Relaxed structures from a DFT study of these cases:
- tricarbonyl(trimethylenemethane)ruthenium adsorbed on a full inhibitor layer of 1,2,4-triazole (bound by triazole → C2H2N3* + ½ H2; 5.6 per nm²) on bare TiN(100)
- the reaction [C2H2N3]* + Ru(tmm)(CO)3 → [C2H2N3]Ru(tmm)(CO)2* + CO (Ru(tmm)(CO)3 = tricarbonyl(trimethylenemethane)ruthenium) at a full inhibitor layer of 1,2,4-triazole (bound by triazole → C2H2N3* + ½ H2; 5.6 per nm²) on bare TiN(100)
- the reaction Ru(tmm)(CO)3 → Ru(tmm)(CO)2* + CO* (Ru(tmm)(CO)3 = tricarbonyl(trimethylenemethane)ruthenium) at a full inhibitor layer of 1,2,4-triazole (bound by triazole → C2H2N3* + ½ H2; 5.6 per nm²) on bare TiN(100)
- tricarbonyl(trimethylenemethane)ruthenium adsorbed on a full inhibitor layer of 1,2,4-triazole (bound by triazole → C2H2N3* + ½ H2; 5.6 per nm²), less one molecule per cell, on bare TiN(100)
- the reaction [C2H2N3]* + Ru(tmm)(CO)3 → [C2H2N3]Ru(tmm)(CO)2* + CO (Ru(tmm)(CO)3 = tricarbonyl(trimethylenemethane)ruthenium) at a full inhibitor layer of 1,2,4-triazole (bound by triazole → C2H2N3* + ½ H2; 5.6 per nm²), less one molecule per cell, on bare TiN(100)
- the reaction Ru(tmm)(CO)3 → Ru(tmm)(CO)2* + CO* (Ru(tmm)(CO)3 = tricarbonyl(trimethylenemethane)ruthenium) at a full inhibitor layer of 1,2,4-triazole (bound by triazole → C2H2N3* + ½ H2; 5.6 per nm²), less one molecule per cell, on bare TiN(100)

They can include metastable forms and reference structures, such as a clean host or a free molecule. Learned potentials proposed many of the starting structures, and made any amorphous part.

A slab (C27H26N110O3RuTi80), relaxed in r2SCAN+rVV10 with the first 80 atoms held:
247
Lattice="13.3585 0 0 0 13.3585 0 0 0 30" pbc="T T F"
N 0 0 6
N 6.679 0 6
Ti 4.676 0.668 6
Ti 11.355 0.668 6
N 2.672 1.336 6
N 9.351 1.336 6
Ti 0.668 2.004 6
Ti 7.347 2.004 6
N 5.343 2.672 6
N 12.023 2.672 6
Ti 3.34 3.34 6
Ti 10.019 3.34 6
N 1.336 4.008 6
N 8.015 4.008 6
Ti 6.011 4.676 6
Ti 12.691 4.676 6
N 4.008 5.343 6
N 10.687 5.343 6
Ti 2.004 6.011 6
Ti 8.683 6.011 6
N 0 6.679 6
N 6.679 6.679 6
Ti 4.676 7.347 6
Ti 11.355 7.347 6
N 2.672 8.015 6
N 9.351 8.015 6
Ti 0.668 8.683 6
Ti 7.347 8.683 6
N 5.343 9.351 6
N 12.023 9.351 6
Ti 3.34 10.019 6
Ti 10.019 10.019 6
N 1.336 10.687 6
N 8.015 10.687 6
Ti 6.011 11.355 6
Ti 12.691 11.355 6
N 4.008 12.023 6
N 10.687 12.023 6
Ti 2.004 12.691 6
Ti 8.683 12.691 6
Ti 0 0 8.112
Ti 6.679 0 8.112
N 4.676 0.668 8.112
N 11.355 0.668 8.112
Ti 2.672 1.336 8.112
Ti 9.351 1.336 8.112
N 0.668 2.004 8.112
N 7.347 2.004 8.112
Ti 5.343 2.672 8.112
Ti 12.023 2.672 8.112
N 3.34 3.34 8.112
N 10.019 3.34 8.112
Ti 1.336 4.008 8.112
Ti 8.015 4.008 8.112
N 6.011 4.676 8.112
N 12.691 4.676 8.112
Ti 4.008 5.343 8.112
Ti 10.687 5.343 8.112
N 2.004 6.011 8.112
N 8.683 6.011 8.112
Ti 0 6.679 8.112
Ti 6.679 6.679 8.112
N 4.676 7.347 8.112
N 11.355 7.347 8.112
Ti 2.672 8.015 8.112
Ti 9.351 8.015 8.112
N 0.668 8.683 8.112
N 7.347 8.683 8.112
Ti 5.343 9.351 8.112
Ti 12.023 9.351 8.112
N 3.34 10.019 8.112
N 10.019 10.019 8.112
Ti 1.336 10.687 8.112
Ti 8.015 10.687 8.112
N 6.011 11.355 8.112
N 12.691 11.355 8.112
Ti 4.008 12.023 8.112
Ti 10.687 12.023 8.112
N 2.004 12.691 8.112
N 8.683 12.691 8.112
Ti 4.672 0.675 10.228
Ti 11.351 0.672 10.216
Ti 0.675 2.011 10.22
Ti 7.358 1.988 10.232
Ti 3.356 3.348 10.223
Ti 6.027 4.674 10.218
Ti 12.692 4.674 10.24
Ti 2 6.017 10.248
Ti 4.668 7.349 10.214
Ti 0.669 8.678 10.246
Ti 7.34 8.671 10.223
N 5.331 9.352 10.248
Ti 3.318 10.034 10.235
Ti 10.024 10.013 10.231
Ti 6.003 11.342 10.23
Ti 12.691 11.367 10.225
N 10.679 12.022 10.246
Ti 8.666 12.676 10.225
N 0.004 0.006 10.252
N 2.676 1.342 10.257
N 9.351 1.331 10.258
N 5.355 2.67 10.25
N 12.022 2.675 10.252
Ti 10.02 3.343 10.255
N 1.346 4.015 10.256
N 8.026 4.001 10.263
N 4.009 5.348 10.25
N 10.692 5.343 10.276
Ti 8.697 6.007 10.258
N 6.686 6.673 10.25
N 13.357 6.677 10.269
Ti 11.354 7.349 10.252
N 2.667 8.02 10.261
N 9.349 8.012 10.266
N 12.027 9.354 10.259
N 1.326 10.694 10.266
N 8.011 10.673 10.255
N 4.003 12.03 10.259
Ti 2.004 12.698 10.253
N 6.67 13.349 10.258
N 11.343 0.667 12.196
N 0.684 2.01 12.203
N 6.027 4.666 12.199
N 4.667 7.355 12.194
N 4.664 0.72 12.275
N 7.371 1.938 12.273
N 3.405 3.374 12.266
N 12.72 4.629 12.288
N 11.338 7.395 12.307
N 0.685 8.652 12.303
N 7.295 8.651 12.272
N 10.051 10.044 12.292
N 3.306 10.073 12.277
N 6.017 11.301 12.285
N 12.663 11.409 12.272
N 8.626 12.647 12.272
Ti 0.004 0.025 12.383
Ti 9.349 1.311 12.388
Ti 2.68 1.357 12.382
Ti 5.371 2.68 12.376
Ti 12.024 2.666 12.379
N 10.029 3.323 12.432
Ti 1.362 4.011 12.377
Ti 8.035 3.997 12.388
Ti 10.692 5.344 12.402
Ti 4.021 5.357 12.383
N 2.016 6.012 12.434
N 8.682 6.01 12.438
Ti 0.007 6.668 12.39
Ti 6.681 6.665 12.379
Ti 2.669 8.022 12.392
Ti 9.343 8.017 12.388
Ti 5.324 9.344 12.369
Ti 12.023 9.363 12.375
Ti 1.313 10.713 12.393
Ti 8.006 10.658 12.373
Ti 3.989 12.036 12.377
Ti 10.675 12.026 12.362
N 1.996 12.713 12.443
Ti 6.666 13.326 12.379
N 9.668 0.546 14.402
N 12.991 0.738 14.377
N 12.381 1.972 14.363
N 2.39 2.109 14.402
N 6.102 2.989 14.4
N 1.757 3.332 14.387
N 7.34 3.592 14.38
N 4.744 5.704 14.37
N 11.423 5.705 14.433
N 5.972 6.325 14.36
N 12.663 6.303 14.424
N 3.385 8.431 14.396
N 8.963 8.721 14.415
N 4.622 9.04 14.379
N 12.691 9.732 14.402
N 8.329 9.944 14.415
N 0.552 10.374 14.432
N 4.687 12.397 14.381
N 10.294 12.678 14.365
N 5.942 12.964 14.419
C 12.193 2.291 15.644
C 6.289 6.504 15.645
C 10.369 12.275 15.633
C 13.112 0.422 15.668
C 9.426 0.772 15.696
C 2.592 1.836 15.693
C 5.86 2.732 15.688
C 7.728 3.643 15.652
C 1.629 3.68 15.668
C 4.435 5.558 15.661
C 11.094 5.603 15.721
C 12.963 6.508 15.706
C 3.02 8.427 15.678
C 9.142 8.417 15.702
C 4.885 9.345 15.651
C 12.376 9.502 15.678
C 8.188 10.269 15.702
C 0.854 10.477 15.727
C 4.322 12.261 15.654
C 6.214 13.122 15.718
H 10.826 11.342 15.92
H 3.38 11.826 15.941
H 3.071 0.929 16.026
H 4.947 2.273 16.029
H 11.733 3.217 15.953
H 8.675 4.057 15.954
H 1.135 4.59 15.972
H 3.527 5.079 15.991
H 0.522 6.976 16.02
H 7.201 6.989 15.954
H 9.626 7.507 16.02
H 2.085 8.015 16.016
H 11.467 9.003 15.972
H 5.8 9.825 15.957
H 7.732 11.192 16.025
H 0.186 12.849 15.998
H 7.135 0.192 16.078
H 8.946 1.671 16.05
H 10.168 5.168 16.054
H 1.769 10.92 16.082
N 12.631 1.357 16.489
N 2.147 2.789 16.516
N 6.849 3.111 16.502
N 5.365 6.041 16.486
N 3.912 8.992 16.493
N 8.677 9.348 16.54
N 13.292 9.954 16.541
N 5.234 12.697 16.523
N 9.833 13.141 16.494
N 12.02 6.087 16.553
O 10.083 3.491 17.818
C 9.896 2.762 18.692
O 7.446 13.283 18.715
H 12.007 0.57 18.892
C 8.242 0.548 19.249
H 10.918 12.502 19.299
C 11.286 0.127 19.567
Ru 9.636 1.54 20.107
H 12.327 2.374 20.552
C 11.256 0.527 20.937
C 11.575 1.902 21.172
C 8.517 2.658 21.197
H 9.775 12.394 21.476
C 10.146 0.03 21.689
O 7.876 3.313 21.879
H 11.457 2.302 22.171
H 9.996 0.391 22.699

A slab (C27H26N110O3RuTi80), relaxed in r2SCAN+rVV10 with the first 80 atoms held:
247
Lattice="13.3585 0 0 0 13.3585 0 0 0 30" pbc="T T F"
N 0 0 6
N 6.679 0 6
Ti 4.676 0.668 6
Ti 11.355 0.668 6
N 2.672 1.336 6
N 9.351 1.336 6
Ti 0.668 2.004 6
Ti 7.347 2.004 6
N 5.343 2.672 6
N 12.023 2.672 6
Ti 3.34 3.34 6
Ti 10.019 3.34 6
N 1.336 4.008 6
N 8.015 4.008 6
Ti 6.011 4.676 6
Ti 12.691 4.676 6
N 4.008 5.343 6
N 10.687 5.343 6
Ti 2.004 6.011 6
Ti 8.683 6.011 6
N 0 6.679 6
N 6.679 6.679 6
Ti 4.676 7.347 6
Ti 11.355 7.347 6
N 2.672 8.015 6
N 9.351 8.015 6
Ti 0.668 8.683 6
Ti 7.347 8.683 6
N 5.343 9.351 6
N 12.023 9.351 6
Ti 3.34 10.019 6
Ti 10.019 10.019 6
N 1.336 10.687 6
N 8.015 10.687 6
Ti 6.011 11.355 6
Ti 12.691 11.355 6
N 4.008 12.023 6
N 10.687 12.023 6
Ti 2.004 12.691 6
Ti 8.683 12.691 6
Ti 0 0 8.112
Ti 6.679 0 8.112
N 4.676 0.668 8.112
N 11.355 0.668 8.112
Ti 2.672 1.336 8.112
Ti 9.351 1.336 8.112
N 0.668 2.004 8.112
N 7.347 2.004 8.112
Ti 5.343 2.672 8.112
Ti 12.023 2.672 8.112
N 3.34 3.34 8.112
N 10.019 3.34 8.112
Ti 1.336 4.008 8.112
Ti 8.015 4.008 8.112
N 6.011 4.676 8.112
N 12.691 4.676 8.112
Ti 4.008 5.343 8.112
Ti 10.687 5.343 8.112
N 2.004 6.011 8.112
N 8.683 6.011 8.112
Ti 0 6.679 8.112
Ti 6.679 6.679 8.112
N 4.676 7.347 8.112
N 11.355 7.347 8.112
Ti 2.672 8.015 8.112
Ti 9.351 8.015 8.112
N 0.668 8.683 8.112
N 7.347 8.683 8.112
Ti 5.343 9.351 8.112
Ti 12.023 9.351 8.112
N 3.34 10.019 8.112
N 10.019 10.019 8.112
Ti 1.336 10.687 8.112
Ti 8.015 10.687 8.112
N 6.011 11.355 8.112
N 12.691 11.355 8.112
Ti 4.008 12.023 8.112
Ti 10.687 12.023 8.112
N 2.004 12.691 8.112
N 8.683 12.691 8.112
N 0.004 0.006 10.25
Ti 4.672 0.674 10.227
Ti 11.351 0.671 10.216
Ti 0.675 2.011 10.219
Ti 7.358 1.988 10.229
N 5.355 2.67 10.249
Ti 3.356 3.348 10.222
Ti 6.027 4.675 10.218
Ti 12.692 4.674 10.24
N 4.009 5.348 10.25
Ti 2 6.017 10.248
Ti 4.669 7.349 10.215
Ti 0.669 8.678 10.247
Ti 7.34 8.67 10.224
N 5.332 9.352 10.248
Ti 3.319 10.034 10.236
Ti 10.024 10.013 10.232
Ti 6.003 11.342 10.231
Ti 12.69 11.366 10.225
N 10.679 12.022 10.248
Ti 8.666 12.676 10.224
N 2.676 1.341 10.257
N 9.351 1.331 10.256
N 12.022 2.674 10.253
Ti 10.021 3.343 10.255
N 1.345 4.015 10.256
N 8.026 4.001 10.262
N 10.692 5.343 10.276
Ti 8.697 6.007 10.258
N 6.686 6.673 10.251
N 13.357 6.677 10.269
Ti 11.354 7.349 10.253
N 2.667 8.02 10.261
N 9.349 8.012 10.267
N 12.026 9.353 10.259
N 1.326 10.694 10.267
N 8.011 10.673 10.256
N 4.004 12.03 10.262
Ti 2.006 12.697 10.254
N 6.67 13.348 10.256
N 11.343 0.666 12.196
N 0.685 2.011 12.202
N 6.026 4.667 12.197
N 4.666 7.355 12.194
N 4.663 0.719 12.274
N 7.371 1.938 12.267
N 3.405 3.374 12.265
N 12.72 4.629 12.29
N 11.338 7.394 12.31
N 0.685 8.652 12.303
N 7.295 8.651 12.272
N 10.052 10.044 12.292
N 3.306 10.075 12.278
N 6.018 11.302 12.288
N 12.663 11.41 12.272
N 8.627 12.648 12.272
Ti 0.005 0.021 12.378
Ti 9.349 1.312 12.386
Ti 2.679 1.357 12.382
Ti 5.369 2.679 12.371
Ti 12.025 2.664 12.38
N 10.029 3.322 12.432
Ti 1.362 4.011 12.376
Ti 8.037 3.995 12.384
Ti 10.693 5.343 12.401
Ti 4.019 5.356 12.383
N 2.016 6.012 12.434
N 8.681 6.009 12.437
Ti 0.006 6.669 12.391
Ti 6.68 6.662 12.383
Ti 2.669 8.022 12.392
Ti 9.342 8.015 12.391
Ti 5.325 9.343 12.371
Ti 12.022 9.364 12.376
Ti 1.314 10.713 12.394
Ti 8.007 10.66 12.375
Ti 3.993 12.037 12.384
Ti 10.673 12.029 12.369
N 1.997 12.712 12.443
Ti 6.669 13.328 12.377
N 9.661 0.563 14.4
N 13.001 0.727 14.366
N 12.385 1.958 14.366
N 2.387 2.109 14.401
N 6.099 2.992 14.388
N 1.755 3.332 14.386
N 7.343 3.583 14.367
N 4.733 5.706 14.367
N 11.425 5.695 14.438
N 5.965 6.322 14.363
N 12.661 6.301 14.431
N 3.384 8.434 14.397
N 8.96 8.719 14.414
N 4.622 9.042 14.38
N 12.689 9.736 14.402
N 8.335 9.947 14.41
N 0.551 10.375 14.43
N 4.703 12.408 14.397
N 10.285 12.692 14.376
N 5.954 12.988 14.417
C 7.695 3.706 15.645
C 6.258 6.538 15.648
C 13.134 0.399 15.652
C 9.435 0.812 15.692
C 2.589 1.836 15.693
C 12.206 2.262 15.652
C 5.818 2.813 15.681
C 1.629 3.682 15.667
C 4.398 5.603 15.655
C 11.1 5.578 15.724
C 12.963 6.497 15.714
C 3.01 8.449 15.676
C 9.127 8.414 15.703
C 4.876 9.365 15.65
C 12.375 9.507 15.679
C 8.191 10.275 15.696
C 0.857 10.476 15.724
C 4.352 12.285 15.676
C 10.372 12.312 15.652
C 6.235 13.171 15.711
H 8.632 4.141 15.943
H 3.068 0.929 16.027
H 8.959 1.718 16.035
H 4.893 2.379 16.023
H 11.744 3.184 15.97
H 1.136 4.592 15.971
H 3.481 5.138 15.98
H 0.52 6.967 16.032
H 7.168 7.019 15.966
H 9.588 7.494 16.029
H 2.073 8.041 16.013
H 11.464 9.011 15.974
H 5.791 9.845 15.956
H 7.74 11.203 16.014
H 10.831 11.383 15.952
H 3.419 11.842 15.979
H 0.216 12.826 15.97
H 7.153 0.259 16.056
H 10.171 5.146 16.056
H 1.773 10.919 16.075
N 12.656 1.324 16.485
N 2.146 2.791 16.515
N 6.785 3.237 16.498
N 5.314 6.105 16.483
N 3.896 9.024 16.49
N 8.665 9.35 16.536
N 13.295 9.954 16.539
N 5.268 12.745 16.53
N 9.849 13.195 16.504
N 12.024 6.062 16.56
O 8.547 5.899 17.831
H 11.759 4.13 18.288
H 11.546 2.311 18.516
O 7.907 1.244 18.589
C 8.804 5.046 18.563
C 11.387 3.313 18.897
C 8.429 2.176 18.997
Ru 9.342 3.682 19.764
H 11.351 5.675 20.122
C 11.342 3.515 20.311
H 10.84 1.446 20.717
C 11.002 4.842 20.72
C 10.718 2.467 21.054
C 8.019 4.033 21.106
H 10.844 5.042 21.773
O 7.252 4.246 21.926
H 10.552 2.606 22.115

A slab (C20H20N110Ti80), relaxed in r2SCAN+rVV10 with the first 80 atoms held:
230
Lattice="13.3585 0 0 0 13.3585 0 0 0 25" pbc="T T F"
N 0 0 6
N 6.679 0 6
Ti 4.676 0.668 6
Ti 11.355 0.668 6
N 2.672 1.336 6
N 9.351 1.336 6
Ti 0.668 2.004 6
Ti 7.347 2.004 6
N 5.343 2.672 6
N 12.023 2.672 6
Ti 3.34 3.34 6
Ti 10.019 3.34 6
N 1.336 4.008 6
N 8.015 4.008 6
Ti 6.011 4.676 6
Ti 12.691 4.676 6
N 4.008 5.343 6
N 10.687 5.343 6
Ti 2.004 6.011 6
Ti 8.683 6.011 6
N 0 6.679 6
N 6.679 6.679 6
Ti 4.676 7.347 6
Ti 11.355 7.347 6
N 2.672 8.015 6
N 9.351 8.015 6
Ti 0.668 8.683 6
Ti 7.347 8.683 6
N 5.343 9.351 6
N 12.023 9.351 6
Ti 3.34 10.019 6
Ti 10.019 10.019 6
N 1.336 10.687 6
N 8.015 10.687 6
Ti 6.011 11.355 6
Ti 12.691 11.355 6
N 4.008 12.023 6
N 10.687 12.023 6
Ti 2.004 12.691 6
Ti 8.683 12.691 6
Ti 0 0 8.112
Ti 6.679 0 8.112
N 4.676 0.668 8.112
N 11.355 0.668 8.112
Ti 2.672 1.336 8.112
Ti 9.351 1.336 8.112
N 0.668 2.004 8.112
N 7.347 2.004 8.112
Ti 5.343 2.672 8.112
Ti 12.023 2.672 8.112
N 3.34 3.34 8.112
N 10.019 3.34 8.112
Ti 1.336 4.008 8.112
Ti 8.015 4.008 8.112
N 6.011 4.676 8.112
N 12.691 4.676 8.112
Ti 4.008 5.343 8.112
Ti 10.687 5.343 8.112
N 2.004 6.011 8.112
N 8.683 6.011 8.112
Ti 0 6.679 8.112
Ti 6.679 6.679 8.112
N 4.676 7.347 8.112
N 11.355 7.347 8.112
Ti 2.672 8.015 8.112
Ti 9.351 8.015 8.112
N 0.668 8.683 8.112
N 7.347 8.683 8.112
Ti 5.343 9.351 8.112
Ti 12.023 9.351 8.112
N 3.34 10.019 8.112
N 10.019 10.019 8.112
Ti 1.336 10.687 8.112
Ti 8.015 10.687 8.112
N 6.011 11.355 8.112
N 12.691 11.355 8.112
Ti 4.008 12.023 8.112
Ti 10.687 12.023 8.112
N 2.004 12.691 8.112
N 8.683 12.691 8.112
Ti 4.672 0.675 10.227
Ti 11.351 0.671 10.216
Ti 0.675 2.011 10.22
Ti 7.358 1.988 10.231
N 5.355 2.67 10.25
Ti 3.356 3.348 10.222
Ti 6.027 4.675 10.218
Ti 12.692 4.674 10.24
Ti 2 6.017 10.249
N 6.686 6.673 10.25
Ti 4.668 7.349 10.215
Ti 0.668 8.678 10.246
Ti 7.34 8.67 10.224
N 5.331 9.352 10.248
Ti 3.319 10.034 10.236
Ti 10.024 10.014 10.232
Ti 6.003 11.342 10.231
Ti 12.69 11.367 10.225
N 10.679 12.022 10.248
Ti 8.666 12.676 10.224
N 0.004 0.006 10.252
N 2.676 1.342 10.256
N 9.351 1.331 10.256
N 12.022 2.675 10.253
Ti 10.021 3.343 10.255
N 1.346 4.015 10.256
N 8.026 4.001 10.263
N 4.009 5.348 10.25
N 10.692 5.343 10.275
Ti 8.697 6.007 10.258
N 13.357 6.677 10.269
Ti 11.354 7.349 10.252
N 2.667 8.02 10.261
N 9.349 8.012 10.265
N 12.027 9.354 10.26
N 1.326 10.694 10.267
N 8.011 10.673 10.255
N 4.003 12.03 10.261
Ti 2.005 12.697 10.253
N 6.67 13.349 10.256
N 11.343 0.667 12.195
N 0.685 2.01 12.202
N 6.027 4.667 12.199
N 4.666 7.355 12.194
N 4.663 0.719 12.274
N 7.371 1.94 12.271
N 3.405 3.374 12.265
N 12.72 4.629 12.289
N 11.338 7.394 12.309
N 0.685 8.651 12.303
N 7.295 8.651 12.271
N 10.052 10.044 12.291
N 3.306 10.074 12.278
N 6.017 11.301 12.287
N 12.663 11.411 12.271
N 8.627 12.647 12.272
Ti 0.004 0.023 12.384
Ti 9.349 1.312 12.385
Ti 2.679 1.356 12.382
Ti 5.37 2.68 12.373
Ti 12.024 2.665 12.381
N 10.029 3.322 12.432
Ti 1.362 4.011 12.377
Ti 8.036 3.995 12.387
Ti 10.692 5.343 12.4
Ti 4.02 5.356 12.382
N 2.016 6.012 12.435
N 8.682 6.009 12.438
Ti 0.006 6.669 12.391
Ti 6.681 6.662 12.379
Ti 2.669 8.021 12.392
Ti 9.343 8.015 12.387
Ti 5.324 9.343 12.37
Ti 12.022 9.364 12.376
Ti 1.314 10.713 12.393
Ti 8.007 10.659 12.373
Ti 3.991 12.037 12.381
Ti 10.673 12.029 12.369
N 1.996 12.713 12.443
Ti 6.668 13.327 12.375
N 9.665 0.563 14.396
N 12.991 0.731 14.372
N 12.384 1.966 14.365
N 2.387 2.107 14.399
N 6.102 2.992 14.396
N 1.759 3.331 14.385
N 7.341 3.594 14.382
N 4.741 5.705 14.37
N 11.421 5.696 14.436
N 5.969 6.325 14.361
N 12.657 6.3 14.43
N 3.383 8.432 14.396
N 8.966 8.72 14.412
N 4.62 9.04 14.379
N 12.691 9.738 14.401
N 8.332 9.942 14.411
N 0.553 10.378 14.428
N 4.699 12.404 14.394
N 10.286 12.691 14.376
N 5.951 12.98 14.412
C 6.265 6.543 15.645
C 4.874 9.365 15.649
C 13.124 0.412 15.662
C 9.419 0.807 15.686
C 2.593 1.834 15.69
C 12.21 2.281 15.652
C 5.83 2.776 15.685
C 1.639 3.682 15.667
C 7.698 3.685 15.663
C 4.41 5.599 15.659
C 11.095 5.585 15.725
C 12.958 6.5 15.713
C 3.009 8.448 15.676
C 9.142 8.416 15.699
C 12.378 9.512 15.679
C 8.185 10.265 15.698
C 0.858 10.484 15.722
C 4.352 12.279 15.674
C 10.353 12.305 15.652
C 6.239 13.154 15.704
H 7.162 0.235 16.043
H 3.07 0.926 16.023
H 8.938 1.709 16.025
H 4.911 2.325 16.021
H 11.765 3.212 15.965
H 8.636 4.117 15.969
H 1.151 4.595 15.973
H 3.497 5.13 15.988
H 0.514 6.972 16.03
H 7.171 7.039 15.955
H 9.627 7.506 16.017
H 2.071 8.042 16.013
H 11.468 9.016 15.976
H 5.788 9.846 15.954
H 7.727 11.187 16.019
H 10.805 11.374 15.955
H 3.419 11.84 15.981
H 0.199 12.838 15.986
H 10.166 5.149 16.053
H 1.774 10.929 16.072
N 12.653 1.345 16.49
N 2.158 2.791 16.513
N 6.8 3.183 16.509
N 5.327 6.106 16.484
N 3.894 9.025 16.489
N 8.672 9.344 16.536
N 13.297 9.963 16.538
N 5.274 12.731 16.527
N 9.817 13.185 16.499
N 12.018 6.069 16.559
